Relaxed structures from a DFT study of Ca on Si's site paired with one Si vacancy in CaSi2 (R-3m)

They can include metastable forms and reference structures, such as a clean host or a free molecule. Learned potentials proposed many of the starting structures, and made any amorphous part.

A periodic cell (Ca51Si98), relaxed in r2SCAN:
149
Lattice="9.6727 5.5846 -10.1064 -9.6727 5.5846 -10.1064 0 11.1691 10.1064" pbc="T T T"
Ca 0.018 11.178 -17.744
Si -3.87 8.936 -15.638
Si -0.022 8.945 -15.64
Si 3.84 8.948 -15.628
Si -1.937 12.295 -15.596
Si 1.924 12.293 -15.588
Si -0.009 15.635 -15.596
Si -0.012 11.174 -14.65
Ca -3.864 8.924 -12.54
Ca -0.013 8.935 -12.538
Ca 3.845 8.945 -12.528
Ca -1.939 12.296 -12.434
Ca 1.854 12.333 -12.415
Ca -0.01 15.636 -12.434
Si -7.737 6.701 -10.518
Si -3.868 6.682 -10.522
Si -0.01 6.706 -10.532
Si 3.866 6.71 -10.516
Si 7.758 6.738 -10.49
Si -5.813 9.994 -10.5
Si -1.928 10.037 -10.491
Si 1.935 10.024 -10.505
Si 5.79 10.06 -10.504
Si 3.894 13.417 -10.505
Si 1.951 16.756 -10.491
Si 0.046 20.142 -10.5
Si -3.731 13.443 -10.262
Si -1.899 16.615 -10.262
Si -0.183 13.509 -10.247
Si -3.89 11.15 -9.761
Si 0.007 17.899 -9.761
Si -5.808 7.781 -9.691
Si -1.939 7.806 -9.712
Si 1.933 7.8 -9.701
Si 5.801 7.828 -9.69
Si 0.028 11.191 -9.749
Si 3.86 11.175 -9.696
Si 1.93 14.485 -9.749
Ca -3.882 15.645 -7.898
Ca -5.772 12.333 -7.774
Ca -1.936 12.307 -7.791
Ca -0.019 15.628 -7.791
Ca -1.959 18.937 -7.774
Ca -5.795 5.58 -7.654
Ca -1.944 5.615 -7.685
Ca 1.95 5.568 -7.669
Ca 5.817 5.591 -7.66
Ca 3.869 8.934 -7.667
Ca -3.889 8.954 -7.708
Ca -0.01 8.955 -7.735
Ca 1.901 12.306 -7.696
Ca 5.806 12.287 -7.667
Ca 3.847 15.636 -7.736
Ca 1.909 18.997 -7.708
Ca -7.737 8.916 -7.637
Ca 7.739 8.935 -7.646
Si -1.975 10.079 -5.586
Si -3.847 13.421 -5.58
Si -5.795 16.749 -5.571
Si -1.939 16.726 -5.58
Si 1.892 16.776 -5.586
Si 1.913 3.373 -5.5
Si -3.894 6.721 -5.522
Si -0.004 6.665 -5.548
Si 3.877 6.7 -5.491
Si 1.927 10.034 -5.546
Si -5.822 10.068 -5.534
Si 5.805 10.052 -5.496
Si -7.739 13.405 -5.532
Si 0.047 13.377 -5.501
Si 3.881 13.419 -5.546
Si 7.744 13.397 -5.491
Si 5.833 16.775 -5.548
Si -2.015 3.398 -5.445
Si -0.081 8.904 -4.671
Si 3.856 15.723 -4.671
Si -1.964 5.626 -4.559
Si 5.809 5.581 -4.55
Si 3.875 8.943 -4.559
Si -3.884 8.957 -4.591
Si -5.788 12.304 -4.612
Si -1.925 12.29 -4.602
Si 5.8 12.278 -4.559
Si -3.869 15.637 -4.62
Si 0.002 15.627 -4.602
Si -1.942 18.965 -4.612
Si 1.908 18.99 -4.591
Si -5.822 5.596 -4.545
Si 1.942 5.604 -4.533
Si -7.748 8.944 -4.544
Si 7.735 8.938 -4.531
Si 2.019 12.238 -4.511
Ca 1.709 9.66 -2.592
Ca 4.096 13.795 -2.592
Ca -3.858 13.41 -2.464
Ca -1.934 16.741 -2.464
Ca -5.801 16.753 -2.462
Ca -1.966 3.369 -2.397
Ca 1.93 3.35 -2.418
Ca -0.044 6.63 -2.411
Ca -3.889 6.719 -2.421
Ca -5.81 10.064 -2.432
Ca -1.944 10.065 -2.432
Ca -7.725 13.405 -2.433
Ca 0.028 13.387 -2.424
Ca 1.919 16.756 -2.432
Ca 5.844 16.828 -2.411
Ca 3.951 6.74 -2.305
Ca 5.904 9.995 -2.308
Ca 7.746 13.314 -2.305
Ca 3.277 11.511 -0.837
Si -0.022 4.432 -0.384
Si 1.892 7.717 -0.37
Si -1.943 7.817 -0.41
Si -3.877 11.177 -0.426
Si 0.116 11.171 -0.36
Si 1.991 14.419 -0.36
Si -5.786 14.53 -0.415
Si -1.908 14.505 -0.42
Si 5.871 14.608 -0.37
Si 3.833 8.91 0.164
Si 5.808 12.33 0.164
Si 0.01 2.228 0.441
Si 1.908 5.506 0.426
Si -1.944 5.582 0.417
Si -3.854 8.946 0.406
Si -0.005 8.905 0.389
Si -1.911 12.248 0.356
Si -5.795 12.297 0.395
Si -3.842 15.622 0.409
Si 0.045 15.636 0.356
Si -7.708 15.66 0.416
Si 3.893 15.657 0.389
Si 7.793 15.7 0.426
Si 1.586 12.488 0.97
Ca 0.002 6.687 2.446
Ca -1.913 10.048 2.437
Ca 1.938 10.02 2.411
Ca -3.9 13.397 2.422
Ca 3.9 13.417 2.411
Ca -0.278 13.564 2.602
Si -0.03 11.178 4.606
Si 1.933 10.065 5.511
Si -3.919 13.408 5.547
Si 3.858 13.399 5.511
Si 0.006 6.699 5.556
Si -1.947 10.037 5.573
Si -0.034 13.423 5.575
Ca -0.002 11.174 7.688

A periodic cell (Ca51Si98), relaxed in r2SCAN:
149
Lattice="9.6727 5.5846 -10.1064 -9.6727 5.5846 -10.1064 0 11.1691 10.1064" pbc="T T T"
Ca -0.048 11.143 -17.817
Si -0.042 8.916 -15.682
Si 3.847 8.927 -15.65
Si -1.95 12.267 -15.655
Si -3.894 8.931 -15.645
Si 1.912 12.278 -15.65
Si -0.002 15.641 -15.63
Si -0.017 11.146 -14.713
Ca -0.014 8.932 -12.564
Ca 3.856 8.953 -12.558
Ca 1.939 12.273 -12.557
Ca -3.885 8.927 -12.539
Ca -1.921 12.232 -12.534
Ca -0.033 15.629 -12.476
Si -7.766 6.685 -10.521
Si -3.892 6.693 -10.517
Si -0.038 6.731 -10.511
Si 7.726 6.707 -10.522
Si 3.825 6.772 -10.532
Si -5.823 10.029 -10.507
Si -1.933 10.011 -10.511
Si 1.929 10.053 -10.532
Si 5.796 10.063 -10.515
Si -3.845 13.298 -10.473
Si 0.035 13.336 -10.532
Si 3.871 13.397 -10.515
Si 1.93 16.747 -10.521
Si -0.049 20.081 -10.515
Si -2.06 16.706 -10.318
Si -5.83 7.796 -9.699
Si -1.963 7.806 -9.682
Si 1.898 7.849 -9.704
Si 5.789 7.831 -9.708
Si -3.859 11.087 -9.682
Si 0.004 11.129 -9.704
Si 3.857 11.167 -9.697
Si -1.887 14.429 -9.742
Si 1.934 14.507 -9.707
Si -0.043 17.823 -9.741
Ca -2.03 18.937 -7.773
Ca -5.839 5.569 -7.684
Ca -1.974 5.587 -7.657
Ca 1.886 5.628 -7.68
Ca 5.777 5.579 -7.697
Ca -7.754 8.926 -7.677
Ca -3.891 8.907 -7.657
Ca -0.021 8.928 -7.651
Ca 3.85 8.933 -7.676
Ca 7.73 8.933 -7.686
Ca -1.925 12.229 -7.68
Ca -5.811 12.292 -7.739
Ca 1.919 12.277 -7.676
Ca 5.787 12.281 -7.669
Ca -0.022 15.624 -7.698
Ca 3.859 15.638 -7.686
Ca 1.884 18.965 -7.711
Ca -3.759 15.419 -7.625
Si -5.768 16.779 -5.585
Si -1.953 3.349 -5.532
Si 1.883 3.367 -5.506
Si -3.885 6.697 -5.518
Si -0.018 6.714 -5.501
Si 3.85 6.694 -5.527
Si -5.818 10.043 -5.532
Si -1.937 10.038 -5.501
Si 5.795 10.038 -5.524
Si 1.928 10.053 -5.505
Si -7.756 13.405 -5.55
Si -3.885 13.358 -5.506
Si -0.02 13.397 -5.527
Si 3.848 13.41 -5.524
Si 7.685 13.377 -5.474
Si -1.955 16.741 -5.539
Si 1.906 16.756 -5.548
Si 5.802 16.757 -5.524
Si -5.822 5.578 -4.59
Si -1.947 5.582 -4.564
Si 1.916 5.593 -4.56
Si 5.788 5.581 -4.581
Si -7.754 8.926 -4.576
Si -3.881 8.933 -4.564
Si 3.86 8.928 -4.569
Si 7.755 8.909 -4.602
Si -5.837 12.271 -4.584
Si -1.941 12.273 -4.56
Si 1.92 12.288 -4.57
Si -3.883 15.619 -4.584
Si -0.015 15.632 -4.581
Si 3.85 15.671 -4.602
Si -1.963 18.976 -4.603
Si 1.902 18.991 -4.607
Si 0.007 8.944 -4.532
Si 5.733 12.25 -4.524
Ca 5.907 9.83 -2.482
Ca 3.724 13.61 -2.483
Ca -1.954 3.349 -2.43
Ca 1.908 3.342 -2.422
Ca -3.869 6.706 -2.424
Ca 0.014 6.716 -2.397
Ca 3.861 6.697 -2.41
Ca -5.818 10.043 -2.43
Ca -1.919 10.063 -2.397
Ca -7.768 13.402 -2.441
Ca -3.894 13.391 -2.422
Ca -0.012 13.405 -2.411
Ca -5.822 16.748 -2.439
Ca 5.777 16.737 -2.37
Ca -1.954 16.751 -2.432
Ca 1.89 16.799 -2.428
Ca 1.995 10.092 -2.335
Ca 7.661 13.362 -2.343
Si -0.02 4.462 -0.405
Si -1.928 7.827 -0.396
Si 1.967 7.814 -0.367
Si -3.887 11.162 -0.405
Si 0.008 11.207 -0.367
Si -5.836 14.511 -0.414
Si -1.969 14.521 -0.4
Si 1.852 14.6 -0.367
Si 5.695 14.443 -0.213
Ca 4.819 11.722 0
Si 3.942 9.002 0.212
Si 2.025 12.323 0.212
Si -0.015 2.228 0.404
Si -1.942 5.591 0.413
Si 1.912 5.568 0.414
Si -3.872 8.933 0.413
Si 0.015 8.949 0.407
Si -5.82 12.283 0.404
Si -1.964 12.282 0.414
Si -7.779 15.618 0.395
Si -3.906 15.632 0.408
Si 7.671 15.63 0.366
Si -0.07 15.693 0.424
Si 3.81 15.731 0.365
Ca 1.978 10.082 2.342
Ca -0.016 6.709 2.44
Ca -1.94 10.042 2.44
Ca -3.889 13.401 2.429
Ca -0.003 13.401 2.368
Ca 3.731 13.614 2.482
Si -0.01 11.16 4.557
Si -0.024 6.7 5.548
Si -1.952 10.039 5.548
Si 1.953 10.067 5.473
Si -3.889 13.401 5.53
Si -0.033 13.388 5.523
Si 3.842 13.406 5.522
Ca -0.019 11.15 7.665

A periodic cell (Ca51Si98), relaxed in r2SCAN:
149
Lattice="9.6727 5.5846 -10.1064 -9.6727 5.5846 -10.1064 0 11.1691 10.1064" pbc="T T T"
Ca 0.009 11.129 -17.808
Si -3.873 8.93 -15.681
Si -0.006 8.902 -15.674
Si 3.854 8.922 -15.663
Si -1.922 12.255 -15.646
Si 1.928 12.27 -15.626
Si 0.038 15.649 -15.624
Si 0 11.135 -14.697
Ca -3.873 8.935 -12.562
Ca 0 8.923 -12.564
Ca 3.869 8.927 -12.553
Ca -1.936 12.279 -12.508
Ca 1.93 12.263 -12.518
Ca 0.112 15.636 -12.435
Si -7.711 6.727 -10.513
Si -3.877 6.708 -10.52
Si -0.001 6.709 -10.519
Si 3.869 6.705 -10.515
Si 7.727 6.753 -10.511
Si -1.931 10.025 -10.529
Si 1.94 10.041 -10.507
Si -5.807 10.071 -10.522
Si 5.806 10.054 -10.514
Si 0.008 13.391 -10.478
Si 3.879 13.365 -10.497
Si -3.92 13.461 -10.451
Si -0.004 19.938 -10.277
Si -1.588 16.912 -10.201
Si 1.745 16.858 -10.248
Si -3.855 11.178 -9.752
Si -1.937 14.574 -9.782
Si -5.798 7.848 -9.698
Si -1.936 7.806 -9.705
Si 1.936 7.812 -9.689
Si 5.794 7.837 -9.691
Si 3.879 11.149 -9.684
Si -0.004 11.152 -9.698
Si 1.971 14.541 -9.748
Ca 0.008 15.658 -7.778
Ca -1.944 18.978 -7.845
Ca 1.895 18.971 -7.792
Ca -5.832 5.578 -7.7
Ca -1.942 5.564 -7.677
Ca 1.956 5.583 -7.664
Ca 5.819 5.583 -7.697
Ca -7.752 8.915 -7.668
Ca -3.854 8.909 -7.676
Ca -0.012 8.925 -7.698
Ca 7.753 8.93 -7.676
Ca -1.955 12.334 -7.715
Ca 1.936 12.312 -7.705
Ca 5.815 12.288 -7.657
Ca -3.801 15.669 -7.706
Ca 3.838 15.654 -7.697
Ca 3.875 8.947 -7.637
Ca -5.806 11.976 -7.491
Si -1.928 16.76 -5.557
Si 1.925 16.754 -5.551
Si -1.927 3.324 -5.544
Si 1.949 3.344 -5.546
Si -3.87 6.683 -5.525
Si -0.006 6.66 -5.549
Si 3.877 6.777 -5.457
Si -1.981 10.068 -5.548
Si 1.918 10.053 -5.539
Si 5.837 10.055 -5.489
Si -7.742 13.37 -5.469
Si -3.873 13.376 -5.497
Si -0.003 13.416 -5.546
Si 3.879 13.399 -5.517
Si 7.752 13.408 -5.494
Si -5.802 16.745 -5.532
Si 5.806 16.743 -5.521
Si -5.808 9.972 -5.412
Si -0.075 8.893 -4.657
Si -5.806 5.566 -4.585
Si -1.935 5.558 -4.584
Si 1.946 5.589 -4.572
Si 5.804 5.583 -4.581
Si 7.815 8.893 -4.611
Si -1.922 12.285 -4.565
Si 1.937 12.291 -4.587
Si 5.814 12.294 -4.55
Si -3.865 15.628 -4.592
Si -0.005 15.644 -4.6
Si 3.863 15.638 -4.58
Si -1.945 18.987 -4.615
Si 1.929 18.978 -4.605
Si -7.756 8.898 -4.529
Si -3.861 8.899 -4.537
Si 3.877 9.053 -4.455
Si -5.808 12.251 -4.5
Ca 1.486 10.053 -2.593
Ca 6.392 10.147 -2.454
Ca -1.939 16.76 -2.456
Ca -1.929 3.35 -2.447
Ca 1.94 3.35 -2.444
Ca -3.863 6.687 -2.423
Ca 0.011 6.692 -2.415
Ca 3.878 6.733 -2.396
Ca -2.014 10.056 -2.409
Ca -3.873 13.408 -2.403
Ca 0.014 13.423 -2.424
Ca 3.894 13.491 -2.39
Ca -5.803 16.746 -2.434
Ca 1.927 16.752 -2.439
Ca 5.817 16.756 -2.413
Ca -5.874 10.077 -2.277
Ca -7.765 13.391 -2.326
Ca 7.751 13.43 -2.328
Ca 3.889 10.448 -0.892
Si 0.001 4.463 -0.423
Si -1.927 7.814 -0.403
Si -3.873 11.182 -0.372
Si -0.073 11.215 -0.381
Si -5.811 14.517 -0.377
Si -1.938 14.536 -0.395
Si 1.908 14.528 -0.393
Si 5.852 14.551 -0.359
Si 2.007 7.922 -0.342
Si 5.837 12.231 0.112
Si 1.963 12.239 0.214
Si 0.01 2.244 0.397
Si -1.925 5.581 0.416
Si 1.916 5.623 0.363
Si -3.868 8.93 0.406
Si -0.008 8.965 0.397
Si -5.829 12.248 0.369
Si -1.979 12.304 0.432
Si -3.879 15.646 0.411
Si 3.871 15.637 0.399
Si -7.769 15.659 0.363
Si -0.002 15.665 0.416
Si 7.786 15.708 0.362
Si 3.893 8.549 0.974
Ca 3.898 13.338 2.313
Ca 0.014 6.724 2.449
Ca -1.937 10.058 2.445
Ca -3.909 13.391 2.412
Ca 0.04 13.378 2.371
Ca 1.929 10.046 2.454
Si 0.013 11.161 4.599
Si -3.876 13.398 5.512
Si 0.013 13.392 5.527
Si 3.877 13.398 5.503
Si -0.011 6.691 5.587
Si 1.941 10.033 5.552
Si -1.923 10.055 5.551
Ca 0.008 11.104 7.772

A periodic cell (Ca51Si98), relaxed in r2SCAN:
149
Lattice="9.6727 5.5846 -10.1064 -9.6727 5.5846 -10.1064 0 11.1691 10.1064" pbc="T T T"
Ca 0.037 11.216 -17.765
Si -3.856 8.935 -15.623
Si 3.876 8.938 -15.617
Si 0.04 8.955 -15.591
Si -1.927 12.283 -15.611
Si 1.941 12.302 -15.586
Si -0.005 15.642 -15.59
Si 0.007 11.181 -14.644
Ca -3.865 8.931 -12.517
Ca 0.015 8.931 -12.507
Ca 3.877 8.938 -12.516
Ca -1.938 12.285 -12.495
Ca 1.91 12.305 -12.482
Ca -0.071 15.68 -12.42
Si -7.711 6.734 -10.49
Si -3.858 6.697 -10.496
Si 0.016 6.689 -10.499
Si 3.87 6.711 -10.5
Si 7.771 6.776 -10.511
Si -5.817 10.015 -10.489
Si -1.926 10.033 -10.485
Si 1.943 10.051 -10.49
Si 5.8 10.068 -10.494
Si -3.904 13.302 -10.451
Si -0.044 13.403 -10.452
Si 3.852 13.415 -10.481
Si 1.915 16.795 -10.453
Si 0.071 20.188 -10.452
Ca -2.895 17.311 -10.088
Si -2.019 14.592 -9.873
Si -0.101 17.912 -9.873
Si -5.787 7.81 -9.661
Si -1.919 7.8 -9.678
Si 1.938 7.817 -9.681
Si 5.807 7.835 -9.686
Si -3.891 11.091 -9.662
Si 0.012 11.156 -9.671
Si 3.865 11.179 -9.672
Si 1.909 14.537 -9.678
Ca -1.911 5.573 -7.663
Ca 1.971 5.563 -7.689
Ca 5.818 5.583 -7.676
Ca 0.004 8.93 -7.656
Ca 3.866 8.937 -7.664
Ca 7.746 8.937 -7.654
Ca -5.825 12.233 -7.659
Ca -1.939 12.296 -7.718
Ca -0.054 15.669 -7.743
Ca 1.926 18.989 -7.716
Ca -5.776 5.59 -7.636
Ca -7.729 8.931 -7.629
Ca -3.859 8.911 -7.636
Ca 1.939 12.298 -7.646
Ca 5.809 12.285 -7.648
Ca -3.99 15.423 -7.604
Ca 3.863 15.63 -7.645
Ca -1.809 19.203 -7.603
Si 1.965 3.335 -5.554
Si -1.982 16.783 -5.563
Si -1.923 3.347 -5.522
Si -3.864 6.701 -5.497
Si 0.011 6.697 -5.522
Si 3.873 6.687 -5.527
Si -5.813 10.042 -5.48
Si -1.931 10.047 -5.511
Si 5.8 10.042 -5.502
Si 1.924 10.06 -5.503
Si -7.73 13.401 -5.505
Si -3.865 13.362 -5.485
Si 0.006 13.409 -5.528
Si 3.91 13.381 -5.453
Si 7.747 13.414 -5.503
Si -5.795 16.745 -5.517
Si 1.934 16.748 -5.528
Si 5.794 16.762 -5.503
Si -1.927 5.582 -4.569
Si 1.94 5.566 -4.585
Si 5.808 5.585 -4.559
Si 0.004 8.929 -4.555
Si 3.841 8.913 -4.581
Si -1.913 12.275 -4.563
Si -3.866 15.623 -4.563
Si -0.03 15.656 -4.613
Si -1.92 18.995 -4.563
Si 1.956 18.977 -4.562
Si -5.803 5.586 -4.543
Si -7.757 8.948 -4.511
Si -3.868 8.937 -4.543
Si 7.736 8.932 -4.548
Si -5.809 12.277 -4.538
Si 1.947 12.288 -4.537
Si 5.862 12.254 -4.503
Si 3.875 15.627 -4.537
Ca 5.689 9.834 -2.462
Ca 7.872 13.614 -2.463
Ca -1.933 3.372 -2.43
Ca 1.937 3.351 -2.436
Ca -3.881 6.71 -2.403
Ca -0.016 6.692 -2.43
Ca 3.844 6.651 -2.406
Ca -1.931 10.047 -2.409
Ca -5.831 10.067 -2.376
Ca -7.737 13.409 -2.389
Ca -3.856 13.395 -2.401
Ca 0.018 13.406 -2.42
Ca 1.942 16.739 -2.42
Ca -5.796 16.755 -2.411
Ca -1.928 16.752 -2.417
Ca 1.955 10.048 -2.348
Ca 3.935 13.367 -2.322
Ca 5.819 16.741 -2.349
Si -0.006 4.472 -0.404
Si -1.948 7.817 -0.388
Si 1.888 7.755 -0.404
Si -3.862 11.165 -0.384
Si -0.007 11.167 -0.394
Si -5.781 14.525 -0.379
Si -1.914 14.515 -0.393
Si 1.973 14.5 -0.387
Si 3.983 11.125 -0.192
Si 5.9 14.447 -0.192
Si 0.025 2.268 0.424
Si 1.919 5.548 0.424
Si -1.934 5.586 0.431
Si 3.81 8.848 0.387
Si -3.878 8.937 0.434
Si -0.011 8.927 0.42
Si 1.967 12.242 0.387
Si -5.785 12.285 0.435
Si -1.93 12.287 0.425
Si -3.844 15.635 0.429
Si 0.029 15.622 0.416
Si 3.925 15.634 0.387
Si -7.68 15.696 0.445
Si 7.786 15.734 0.387
Ca 1.945 10.043 2.43
Ca -1.936 10.057 2.442
Ca 0.039 13.385 2.417
Ca 3.952 13.357 2.355
Ca 0.004 6.697 2.452
Ca -3.86 13.405 2.45
Si 0.017 11.176 4.579
Si -1.927 10.091 5.525
Si 1.938 10.051 5.546
Si 0.021 13.411 5.521
Si 3.886 13.395 5.524
Si 0.003 6.707 5.558
Si -3.86 13.405 5.552
Ca 0.033 11.219 7.7

A periodic cell (Ca51Si98), relaxed in r2SCAN:
149
Lattice="9.6727 5.5846 -10.1064 -9.6727 5.5846 -10.1064 0 11.1691 10.1064" pbc="T T T"
Ca 0.042 11.134 -17.79
Si -3.842 8.916 -15.671
Si 0.002 8.913 -15.676
Si 3.855 8.924 -15.667
Si -1.912 12.289 -15.623
Si 1.949 12.285 -15.619
Si 0.016 15.634 -15.597
Si 0.015 11.149 -14.695
Ca -3.847 8.912 -12.562
Ca 0.015 8.919 -12.566
Ca 3.866 8.934 -12.546
Ca -1.914 12.268 -12.518
Ca 1.943 12.282 -12.524
Ca 0.026 15.652 -12.437
Si -7.695 6.711 -10.507
Si -3.845 6.68 -10.521
Si 0.012 6.698 -10.535
Si 3.884 6.708 -10.512
Si 7.759 6.761 -10.486
Si -5.779 10.021 -10.507
Si -1.907 10.019 -10.519
Si 1.952 10.042 -10.51
Si 5.812 10.062 -10.509
Si -3.861 13.31 -10.492
Si 0.015 13.393 -10.488
Si 3.889 13.375 -10.503
Si 1.767 16.855 -10.267
Si 0.027 19.922 -10.275
Si -1.691 16.857 -10.217
Si -1.958 14.526 -9.768
Si 1.976 14.541 -9.752
Si -5.771 7.804 -9.689
Si -1.915 7.795 -9.706
Si 1.943 7.806 -9.697
Si 5.814 7.842 -9.695
Si -3.836 11.105 -9.693
Si 0.016 11.156 -9.698
Si 3.888 11.156 -9.688
Ca -1.924 18.965 -7.857
Ca 0.007 15.641 -7.788
Ca -3.844 15.681 -7.79
Ca 1.914 18.966 -7.807
Ca -5.802 5.559 -7.7
Ca -1.93 5.592 -7.685
Ca 1.974 5.555 -7.678
Ca 5.863 5.58 -7.705
Ca -3.865 8.921 -7.662
Ca 0.001 8.924 -7.703
Ca 3.888 8.926 -7.667
Ca 7.764 8.932 -7.65
Ca -5.78 12.302 -7.716
Ca -1.92 12.311 -7.7
Ca 1.962 12.304 -7.695
Ca 5.831 12.284 -7.666
Ca 3.849 15.661 -7.732
Ca -7.713 8.915 -7.638
Si 0.009 6.652 -5.552
Si -1.907 16.739 -5.573
Si 1.911 16.776 -5.582
Si 1.928 3.35 -5.501
Si -3.874 6.713 -5.522
Si 3.897 6.694 -5.517
Si 1.944 10.029 -5.548
Si 5.83 10.049 -5.496
Si -5.803 10.062 -5.501
Si -1.965 10.061 -5.547
Si -7.717 13.399 -5.501
Si -3.849 13.405 -5.539
Si 0.076 13.37 -5.497
Si 3.906 13.415 -5.542
Si 7.771 13.396 -5.496
Si -5.785 16.741 -5.53
Si 5.854 16.765 -5.546
Si -1.993 3.38 -5.446
Si -0.061 8.889 -4.664
Si 3.876 15.715 -4.666
Si -5.795 5.57 -4.583
Si -1.947 5.61 -4.56
Si 1.956 5.586 -4.559
Si 5.83 5.562 -4.591
Si -3.881 8.946 -4.553
Si 3.898 8.942 -4.559
Si -5.784 12.291 -4.562
Si -1.903 12.285 -4.581
Si 5.832 12.277 -4.562
Si -3.843 15.635 -4.602
Si 0.023 15.621 -4.599
Si -1.918 18.965 -4.619
Si 1.931 18.985 -4.607
Si -7.727 8.936 -4.543
Si 7.761 8.934 -4.537
Si 2.042 12.231 -4.506
Ca 1.723 9.657 -2.605
Ca 4.136 13.777 -2.58
Ca -1.91 16.738 -2.461
Ca 1.953 3.341 -2.416
Ca -1.941 3.367 -2.399
Ca -0.017 6.627 -2.416
Ca -3.866 6.715 -2.422
Ca 3.911 6.692 -2.416
Ca -1.924 10.057 -2.415
Ca -3.847 13.403 -2.433
Ca 0.052 13.382 -2.419
Ca -5.782 16.737 -2.435
Ca 1.943 16.746 -2.435
Ca 5.867 16.82 -2.402
Ca 5.979 10.043 -2.287
Ca -5.864 10.097 -2.32
Ca -7.736 13.39 -2.35
Ca 7.781 13.364 -2.324
Ca 3.265 11.487 -0.866
Si 0.011 4.44 -0.385
Si 1.955 7.717 -0.384
Si -1.913 7.813 -0.404
Si -3.83 11.176 -0.416
Si 0.157 11.165 -0.354
Si -5.777 14.51 -0.386
Si -1.885 14.496 -0.415
Si 5.919 14.587 -0.356
Si 2.016 14.4 -0.349
Si 5.793 12.275 0.118
Si 3.88 8.93 0.246
Si -5.794 12.238 0.337
Si 0.034 2.231 0.429
Si 1.94 5.514 0.437
Si -1.918 5.579 0.417
Si -3.847 8.937 0.4
Si 0.043 8.901 0.397
Si -1.867 12.236 0.351
Si -7.74 15.646 0.362
Si -3.827 15.613 0.402
Si 0.07 15.627 0.357
Si 3.923 15.639 0.384
Si 7.844 15.719 0.377
Si 1.625 12.468 0.984
Ca -1.889 10.038 2.44
Ca -3.896 13.366 2.382
Ca 3.924 13.401 2.409
Ca 0.027 6.685 2.453
Ca 1.957 10.022 2.461
Ca -0.25 13.545 2.608
Si -0.006 11.167 4.636
Si -3.903 13.399 5.534
Si 3.883 13.397 5.513
Si 0.027 6.697 5.563
Si -1.925 10.033 5.577
Si 1.946 10.05 5.554
Si -0.015 13.402 5.596
Ca 0.017 11.086 7.797
